Relaxed structures from a DFT study of a Ga dangling bond (backed by three N) near the interface of HfO2 on GaN(0001)

They can include metastable forms and reference structures, such as a clean host or a free molecule. Learned potentials proposed many of the starting structures, and made any amorphous part.

A reaction's end (Ga75H5Hf36N75O73, net moment 1 μB), relaxed in HSE06 under constraints:
264
Lattice="11.4785 0 0 -0.4415 11.47 0 0.3635 -0.1144 23.3649" pbc="T T T"
N 6.715 0.423 0.083
N 8.944 2.602 0.08
N 5.773 3.379 0.077
N 2.563 3.978 0.11
N 10.971 4.723 0.149
N 4.885 6.389 0.121
N 1.832 7.025 0.147
N 10.246 7.872 0.096
N 0.989 10.253 0.116
N 0.566 1.59 0.185
N 6.995 8.637 0.208
N 4.16 9.347 0.217
N 8.003 5.639 0.27
N 9.325 10.927 0.33
N 3.661 0.979 0.362
Ga 4.367 4.571 0.716
Ga 0.548 8.429 0.702
Ga 8.815 9.077 0.723
Ga 8.48 0.845 0.784
Ga 10.727 2.911 0.816
Ga 7.543 3.789 0.775
Ga 1.255 5.261 0.799
Ga 9.829 6.11 0.822
Ga 5.836 10.08 0.843
Ga 2.791 10.598 0.765
Ga 5.386 1.627 0.866
Ga 2.241 2.202 0.894
Ga 6.627 6.861 0.944
Ga 3.548 7.609 0.894
Ga -0.341 11.387 0.986
N 8.463 0.763 2.75
N 7.569 3.815 2.749
N 4.437 4.575 2.715
N 0.507 8.393 2.706
N 8.877 9.135 2.723
N 5.373 1.542 2.798
N 2.263 2.258 2.829
N 10.671 3.003 2.785
N 1.35 5.317 2.761
N 9.771 6.102 2.777
N 6.659 6.856 2.846
N 3.571 7.621 2.819
N 5.82 9.976 2.795
N 2.724 10.667 2.757
N -0.38 11.415 2.883
Ga 6.706 0.275 3.422
Ga 3.603 0.979 3.402
Ga 8.896 2.536 3.403
Ga 5.79 3.336 3.387
Ga 2.69 4.06 3.398
Ga 11.077 4.801 3.407
Ga 8.014 5.588 3.423
Ga 4.881 6.334 3.423
Ga 1.789 7.105 3.396
Ga 10.219 7.894 3.378
Ga 7.125 8.666 3.406
Ga 4.051 9.419 3.4
Ga 0.976 10.139 3.421
Ga 9.303 10.912 3.407
Ga 0.498 1.749 3.457
N 5.798 3.31 5.343
N 6.696 0.24 5.364
N 3.596 0.989 5.353
N 0.492 1.761 5.397
N 8.893 2.527 5.367
N 2.699 4.064 5.358
N 11.084 4.817 5.372
N 8.006 5.592 5.375
N 4.903 6.353 5.369
N 1.805 7.111 5.36
N 10.209 7.885 5.35
N 7.125 8.648 5.363
N 4.04 9.404 5.357
N 0.947 10.157 5.376
N 9.318 10.925 5.362
Ga 8.456 0.739 6.004
Ga 5.365 1.512 5.962
Ga 2.27 2.268 5.975
Ga 10.653 3.041 6.025
Ga 7.567 3.804 5.987
Ga 4.468 4.571 5.984
Ga 1.37 5.33 6.001
Ga 9.773 6.105 6.004
Ga 6.671 6.869 5.996
Ga 3.574 7.628 5.991
Ga 0.486 8.38 6.013
Ga 8.885 9.149 6.014
Ga 5.801 9.921 5.991
Ga 2.716 10.674 5.989
Ga 11.088 11.436 5.987
N 11.529 -0.017 7.94
N 5.375 1.493 7.902
N 2.272 2.268 7.92
N 7.576 3.797 7.938
N 4.48 4.57 7.926
N 5.792 9.912 7.939
N 2.708 10.675 7.936
N 8.457 0.725 7.957
N 10.662 3.046 7.998
N 1.372 5.332 7.969
N 9.767 6.102 7.97
N 6.665 6.872 7.956
N 3.569 7.625 7.954
N 0.475 8.381 7.974
N 8.883 9.155 7.974
Ga 3.611 0.999 8.528
Ga 5.798 3.273 8.524
Ga 2.72 4.047 8.538
Ga 6.682 0.216 8.575
Ga 0.525 1.75 8.584
Ga 8.883 2.505 8.573
Ga 11.087 4.845 8.629
Ga 7.991 5.593 8.57
Ga 4.896 6.354 8.584
Ga 1.81 7.119 8.598
Ga 10.184 7.88 8.64
Ga 7.112 8.66 8.614
Ga 4.034 9.409 8.586
Ga 0.932 10.183 8.555
Ga 9.346 10.932 8.622
N 5.804 3.251 10.45
N 6.691 0.199 10.52
N 3.633 1.005 10.452
N 8.883 2.483 10.543
N 2.755 4.035 10.474
N 7.963 5.584 10.518
N 4.867 6.353 10.55
N 4.018 9.415 10.542
N 0.925 10.197 10.489
N 0.557 1.764 10.558
N 11.096 4.854 10.639
N 1.787 7.115 10.582
N 10.171 7.879 10.61
N 7.095 8.672 10.563
N 9.371 10.942 10.584
Ga 7.537 3.78 11.042
Ga 2.361 2.265 11.116
Ga 10.665 3.025 11.062
Ga 4.517 4.526 11.11
Ga 1.461 5.277 11.128
Ga 6.654 6.891 11.13
Ga 0.46 8.449 11.109
Ga 2.696 10.717 11.076
Ga 11.571 -0.02 11.244
Ga 8.432 0.671 11.157
Ga 5.386 1.488 11.151
Ga 3.556 7.654 11.181
Ga 9.686 6.107 11.281
Ga 8.852 9.171 11.298
Ga 5.76 9.938 11.257
H 8.735 9.345 12.846
O 10.591 2.788 12.911
O 7.502 3.666 12.909
O 4.802 4.231 12.934
O 2.061 5.27 12.937
O 2.496 11.023 12.86
O 5.355 1.27 12.951
O 2.495 2.387 13.009
O 6.406 6.896 12.973
O 0.642 8.632 12.979
O 0.325 0.083 13.115
O 8.3 0.615 13.078
O 9.218 6.147 13.055
O 3.39 7.859 13.067
O 5.639 9.917 13.116
Hf 8.81 2.472 13.892
Hf 1.538 7.047 13.886
H 9.931 8.021 13.904
Hf 0.693 1.934 13.974
Hf 6.454 5.102 14.076
Hf 3.912 0.824 14.16
Hf 5.139 8.037 14.174
Hf 3.354 4.348 14.329
Hf 1.222 10.204 14.334
O 4.715 6.034 14.606
Hf 6.876 11.086 14.607
O 11.443 5.975 14.671
O 8.963 4.098 15.045
Hf 9.441 6.209 15.012
O 6.806 9.013 14.98
O 1.869 0.808 15.141
O 1.488 3.412 15.189
O 3.073 10.46 15.166
O 10.456 1.84 15.355
O 3.975 2.53 15.445
O 2.422 5.916 15.412
O 5.564 0.381 15.539
O 7.736 1.703 15.492
O 1.444 8.286 15.467
O 7.44 6.306 15.559
O 6.025 4.093 15.763
O 11.317 10.161 15.797
O 8.534 10.734 15.864
O 4.283 8.382 16.101
Hf 0.702 4.949 16.317
O 9.677 7.934 16.313
Hf 10.711 0.184 16.67
Hf 6.016 2.225 16.686
Hf 7.822 8.868 16.668
O 9.988 5.268 16.843
Hf 9.375 3.15 16.888
Hf 4.185 10.386 16.854
Hf 2.526 2.218 17.034
Hf 2.979 7.126 16.997
O 6.223 10.166 17.148
Hf 0 8.592 17.185
O 2.435 4.348 17.348
O 4.651 5.86 17.306
Hf 6.675 5.465 17.403
O 0.843 1.216 17.541
O 0.745 6.599 17.483
O 7.542 3.457 17.565
O 11.379 3.616 17.608
O 3.548 0.522 17.705
O 6.888 7.505 17.895
O 2.072 8.901 17.858
O 9.804 1.449 18.026
O 4.425 2.828 18.096
O 10.626 10.212 18.189
O 6.118 0.927 18.344
O 8.19 9.576 18.673
Hf 3.828 4.733 18.794
O 8.421 5.821 18.807
Hf 10.384 5.634 18.851
O 4.414 9.861 18.855
O 3.067 6.717 19.066
O 10.51 7.653 19.122
Hf 11.526 2.266 19.186
O 5.87 4.851 19.238
Hf 6.374 10.575 19.168
O 2.124 2.75 19.323
Hf 4.341 1.154 19.607
O 10.076 3.734 19.636
Hf 7.878 7.593 19.716
Hf 2.856 8.917 19.717
Hf 9.645 10.479 19.948
O 11.406 0.564 20.303
O 8.361 0.171 20.431
O 6.426 8.923 20.444
O 2.329 10.693 20.37
O 5.719 0.071 20.738
O 5.554 2.508 20.688
O 1.36 5.123 20.781
O 3.906 4.702 20.949
O 1.365 7.898 20.865
O 9.041 8.727 20.972
Hf 6.155 4.409 21.146
O 10.063 5.903 21.062
O 4.004 7.917 21.126
O 6.876 6.463 21.18
O 2.953 1.478 21.316
O 11.669 2.849 21.286
O 7.933 3.418 21.272
Hf 10.848 7.831 21.288
O 11.146 9.87 21.255
Hf 2.135 3.341 21.428
Hf 2.643 6.437 21.443
Hf 7.098 1.345 21.497
Hf 1.438 -0.058 21.612
Hf 9.996 3.932 21.668
Hf 5.772 8.028 22.074
H 8.264 5.761 22.645
H 3.97 0.969 22.71
H 9.799 10.808 22.687
